Relaxed structures: Ibam Ba2ZnAs2(010) on P42/mnm FeF2(110)

1 cell of Ba2ZnAs2(010) on 2 of FeF2(110), with [001] along [1-10]; the film is strained by −0.2% and −3.2% in the plane and +1.4% along its normal. The learned potential PET-MAD placed the film on the substrate, for up to three pairs of terminations. DFT then relaxed up to 6 Å on each side of the interface, with the rest of the substrate held and the rest of the film rigid, and the same atoms of each slab alone.

The interface (16 As, 16 Ba, 56 F, 28 Fe and 8 Zn atoms), relaxed in r2SCAN+rVV10:
124
Lattice="0 6.5312 0 -6.6611 0 0 0 0 61.44" pbc="T T F"
F -6.644 3.262 6.612
F -3.314 3.262 6.612
F -4.988 1.203 7.725
F -1.658 1.203 7.725
Fe -4.981 3.268 7.668
Fe -1.65 3.268 7.668
F -4.986 5.334 7.717
F -1.655 5.334 7.717
Fe -6.652 0.003 7.923
Fe -3.321 0.003 7.923
F -3.333 3.274 9.105
F -0.003 3.274 9.105
F -6.658 6.526 9.859
F -3.327 6.526 9.859
Fe -4.994 0 11.14
Fe -1.663 0 11.14
F -4.997 1.973 11.097
F -1.666 1.973 11.097
Fe -3.332 3.266 11.054
Fe -0.002 3.266 11.054
F -4.997 4.559 11.096
F -1.666 4.559 11.096
F -3.33 0 12.368
F 0 0 12.368
F -3.33 3.266 13.038
F 0 3.266 13.038
Fe -3.33 0 14.336
Fe 0 0 14.336
F -4.996 1.298 14.336
F -1.665 1.298 14.336
Fe -4.996 3.266 14.336
Fe -1.665 3.266 14.336
F -4.996 5.233 14.336
F -1.665 5.233 14.336
F -3.33 3.266 15.634
F 0 3.266 15.634
F -3.33 0 16.303
F 0 0 16.303
Fe -4.996 0 17.601
Fe -1.665 0 17.601
F -4.996 1.968 17.601
F -1.665 1.968 17.601
Fe -3.33 3.266 17.601
Fe 0 3.266 17.601
F -4.996 4.564 17.601
F -1.665 4.564 17.601
F -3.33 0 18.899
F 0 0 18.899
F -3.33 3.266 19.569
F 0 3.266 19.569
Fe -3.33 0 20.867
Fe 0 0 20.867
F -4.996 1.298 20.867
F -1.665 1.298 20.867
Fe -4.996 3.266 20.867
Fe -1.665 3.266 20.867
F -4.996 5.233 20.867
F -1.665 5.233 20.867
F -3.33 3.266 22.165
F 0 3.266 22.165
F -3.33 0 22.834
F 0 0 22.834
F -5.02 1.971 24.12
Fe -6.649 3.278 24.137
Fe -3.345 3.266 24.132
F -5.006 4.565 24.092
Fe -4.943 0.001 24.157
Fe -1.72 0.007 24.178
F -1.644 1.985 24.193
F -1.656 4.558 24.191
F -6.647 6.492 25.395
F -3.342 0.022 25.456
F -3.435 3.284 26.081
F -6.556 3.338 26.16
Fe -1.718 3.221 27.219
Fe -6.607 6.474 27.283
F -1.631 1.207 27.374
Fe -5.071 3.39 27.693
F -1.579 5.242 27.745
F -4.849 5.426 27.658
F -5.144 1.262 27.906
Fe -3.256 0.232 28.247
F -3.301 3.225 28.526
F -0.216 3.064 28.668
Ba -1.892 4.272 30.438
Ba -5.966 1.235 30.548
As -2.662 0.907 30.732
As -5.305 4.385 31.118
Zn -3.903 5.957 32.402
Zn -3.938 2.772 32.453
As -5.201 1.093 33.894
As -2.493 4.32 33.871
Ba -1.874 1.069 34.32
Ba -5.905 4.376 34.376
Ba -5.171 1.091 37.325
Ba -2.559 4.347 37.323
As -1.871 1.066 37.766
As -5.862 4.369 37.763
Zn -0.534 2.719 39.225
Zn -0.532 5.983 39.238
As -5.857 1.102 40.696
As -1.87 4.333 40.696
Ba -2.558 1.083 41.136
Ba -5.169 4.354 41.138
Ba -5.89 1.081 44.134
Ba -1.841 4.356 44.136
As -2.531 1.103 44.574
As -5.202 4.332 44.577
Zn -3.862 2.718 46.049
Zn -3.865 5.985 46.037
As -5.2 1.067 47.507
As -2.527 4.368 47.507
Ba -1.839 1.088 47.949
Ba -5.888 4.348 47.948
Ba -5.167 1.086 50.894
Ba -2.563 4.357 50.891
As -1.892 1.087 51.379
As -5.84 4.35 51.377
Zn -0.535 2.722 52.785
Zn -0.531 5.988 52.783
As -5.83 1.085 54.233
As -1.9 4.354 54.233
Ba -2.463 1.089 54.718
Ba -5.264 4.352 54.717

The strained slab of Ibam Ba2ZnAs2(010) alone (16 As, 16 Ba and 8 Zn atoms), relaxed in r2SCAN+rVV10:
40
Lattice="0 6.5312 0 -6.6611 0 0 0 0 38.4" pbc="T T F"
Ba -5.808 0.999 7.13
Ba -1.925 4.263 7.13
As -2.472 0.998 7.593
As -5.261 4.264 7.592
Zn -3.867 2.631 9.03
Zn -3.867 5.897 9.029
As -5.223 0.999 10.457
As -2.511 4.263 10.457
Ba -1.838 0.997 10.907
Ba -5.896 4.266 10.906
Ba -5.174 1.001 13.889
Ba -2.562 4.258 13.887
As -1.874 0.977 14.33
As -5.865 4.28 14.327
Zn -0.537 2.63 15.79
Zn -0.535 5.894 15.802
As -5.86 1.013 17.26
As -1.873 4.244 17.26
Ba -2.561 0.993 17.701
Ba -5.172 4.265 17.702
Ba -5.893 0.992 20.699
Ba -1.844 4.267 20.7
As -2.534 1.014 21.138
As -5.205 4.242 21.142
Zn -3.865 2.628 22.613
Zn -3.868 5.895 22.601
As -5.203 0.978 24.071
As -2.53 4.279 24.071
Ba -1.842 0.999 24.514
Ba -5.891 4.259 24.512
Ba -5.17 0.997 27.458
Ba -2.566 4.267 27.455
As -1.895 0.998 27.943
As -5.843 4.261 27.941
Zn -0.538 2.632 29.349
Zn -0.534 5.898 29.347
As -5.832 0.996 30.797
As -1.903 4.264 30.798
Ba -2.466 1 31.282
Ba -5.267 4.262 31.281
